Relaxed point defects in ErRh4B4 (I41/acd)

Each is one defect in a periodic cell, named by the atoms that it adds and removes. Nearby atoms may have rearranged, and its site needn't be the most stable one. Unless it was free, the lattice is the bulk crystal's, which may come from another functional.

One interstitial H atom (B16Er4HRh16), relaxed in r2SCAN with the lattice free:
37
Lattice="-7.4784 0 0.0112 -7.4784 -7.5368 0.0113 18.6848 18.8421 7.3785" pbc="T T T"
B -2.479 0.876 0.626
B -5.006 -4.436 0.676
B -8.761 -2.908 0.657
B -6.234 -0.851 0.65
Rh -10.351 -4.474 0.915
Rh -6.621 -2.977 0.922
Rh -0.881 -0.699 0.925
Rh -4.604 0.637 0.939
Er -3.752 -1.893 1.875
Er -0.022 1.908 1.862
Rh -2.607 1.03 2.787
Rh 2.593 2.771 2.797
Rh -1.154 4.793 2.788
Rh 1.137 6.551 2.796
B -4.797 0.628 3.084
B -2.693 3.171 3.059
B 1.035 4.39 3.071
B 6.422 6.955 3.054
B -2.695 4.397 4.331
B 2.679 6.939 4.345
B 6.43 8.158 4.321
B 8.521 10.723 4.327
Rh 2.593 4.798 4.616
Rh 4.872 6.54 4.595
Rh 1.14 8.562 4.615
Rh 6.328 10.319 4.596
Er 3.739 9.412 5.529
Er 7.486 13.214 5.53
Rh 8.346 10.606 6.467
Rh 4.59 11.943 6.464
Rh 10.337 14.368 6.488
Rh 14.086 15.865 6.47
B 12.471 14.406 6.716
B 8.748 15.934 6.747
B 6.221 10.454 6.753
B 9.944 12.181 6.766
H 13.075 13.281 7.385
